Relaxed structures: Pm-3m LaCd(110) on Pm-3m CoAl(110)

3 cells of LaCd(110) on 6 of CoAl(110), with [1-1-1] along [1-12]; the film is strained by +2.0% and +2.0% in the plane and −1.9% along its normal. The learned potential PET-MAD placed the film on the substrate, for up to three pairs of terminations. DFT then relaxed up to 6 Å on each side of the interface, with the rest of the substrate held and the rest of the film rigid, and the same atoms of each slab alone.

The interface (36 Al, 15 Cd, 36 Co and 15 La atoms), relaxed in r2SCAN+rVV10:
102
Lattice="5.633 3.9832 0 -5.633 7.9663 0 0 0 38.4" pbc="T T F"
Al -1.408 3.988 7.572
Al 1.409 3.988 7.572
Al 4.225 3.988 7.572
Al -4.224 7.971 7.572
Al -1.408 7.971 7.572
Al 1.409 7.971 7.572
Co 0.001 1.994 7.73
Co 2.817 1.994 7.73
Co -2.816 5.978 7.73
Co 0.001 5.978 7.73
Co 2.817 5.978 7.73
Co 0.001 9.961 7.73
Al -1.408 1.991 9.621
Al 1.408 1.991 9.621
Al -4.225 5.974 9.621
Al -1.408 5.974 9.621
Al 1.408 5.974 9.621
Al -1.408 9.957 9.621
Co 0 -0.001 9.667
Co -2.816 3.982 9.667
Co 0 3.982 9.667
Co 2.817 3.982 9.667
Co -2.816 7.966 9.667
Co 0 7.966 9.667
Co 0 1.991 11.624
Co 2.817 1.992 11.624
Al -1.409 3.983 11.615
Al 1.408 3.983 11.615
Al 4.224 3.983 11.615
Co -2.816 5.975 11.624
Co 0 5.975 11.624
Co 2.817 5.975 11.624
Al -4.225 7.966 11.615
Al -1.409 7.966 11.615
Al 1.408 7.966 11.615
Co 0 9.958 11.624
Al -1.395 1.994 13.6
Al 1.413 1.993 13.615
Co 0.001 3.984 13.616
Co 2.819 3.985 13.612
Co 5.628 3.983 13.618
Al -1.421 5.971 13.602
Al 1.406 5.974 13.594
Co -2.814 7.965 13.621
Co -0.003 7.963 13.611
Co 2.815 7.964 13.615
Al -1.409 9.957 13.618
Al 1.404 9.955 13.617
Co -0.013 5.967 15.543
Co 2.826 5.981 15.532
Co 0.001 1.99 15.595
Al -1.406 3.986 15.646
Al 1.414 3.963 15.625
Al 4.216 3.975 15.639
Co -2.814 5.973 15.6
Al -4.233 7.962 15.595
Al -1.394 7.969 15.633
Al 1.398 7.984 15.626
Co -2.811 9.954 15.609
Co -0.012 9.956 15.602
Al 1.415 5.97 17.41
Co 0.016 0.032 17.596
Al 1.419 1.97 17.626
Co 0.044 3.974 17.647
Co 2.823 4.015 17.628
Al -1.354 5.935 17.61
Al 4.174 6.019 17.558
Co -2.836 7.925 17.564
Co -0.021 7.931 17.637
Co 2.784 7.968 17.628
Al 1.389 9.955 17.615
Al -1.416 9.964 17.715
Cd -1.457 4.038 19.959
La -2.505 7.619 20.037
Cd 2.076 2.992 20.073
La 5.038 4.496 20.079
Cd 0.383 9.235 20.07
La 1.274 6.136 20.268
La 2.249 8.736 22.825
La -1.571 10.024 22.775
La 0.273 3.36 22.854
Cd 3.13 5.329 22.879
Cd -0.63 6.747 22.888
Cd -4.382 8.025 22.96
Cd 2.204 2.767 25.587
Cd -1.552 4.094 25.587
La 5.02 4.758 25.587
La 1.265 6.086 25.587
La -2.49 7.414 25.587
Cd 0.326 9.405 25.587
La 0.328 3.427 28.236
La 2.206 8.738 28.236
La -1.549 10.066 28.236
Cd 3.144 5.423 28.36
Cd -0.612 6.751 28.36
Cd -4.367 8.079 28.36
Cd 2.206 2.759 30.868
Cd -1.549 4.087 30.868
Cd 0.328 9.398 30.868
La 5.017 4.75 30.952
La 1.262 6.078 30.952
La -2.494 7.406 30.952

The strained slab of Pm-3m LaCd(110) alone (15 Cd and 15 La atoms), relaxed in r2SCAN+rVV10:
30
Lattice="5.633 3.9832 0 -5.633 7.9663 0 0 0 24" pbc="T T F"
Cd 2.201 2.754 6.596
Cd -1.555 4.082 6.596
Cd 0.323 9.393 6.596
La 5.017 4.745 6.682
La 1.262 6.073 6.682
La -2.493 7.401 6.682
La 0.323 3.42 9.245
La 2.201 8.731 9.245
La -1.554 10.058 9.245
Cd 3.14 5.412 9.272
Cd -0.615 6.739 9.272
Cd -4.371 8.067 9.272
Cd 2.201 2.756 11.998
Cd -1.554 4.084 11.998
La 5.018 4.748 11.998
La 1.262 6.076 11.998
La -2.493 7.403 11.998
Cd 0.323 9.395 11.998
La 0.325 3.417 14.647
La 2.203 8.728 14.647
La -1.552 10.055 14.647
Cd 3.141 5.413 14.771
Cd -0.615 6.741 14.771
Cd -4.37 8.068 14.771
Cd 2.203 2.749 17.279
Cd -1.552 4.076 17.279
Cd 0.325 9.387 17.279
La 5.014 4.74 17.363
La 1.259 6.067 17.363
La -2.497 7.395 17.363
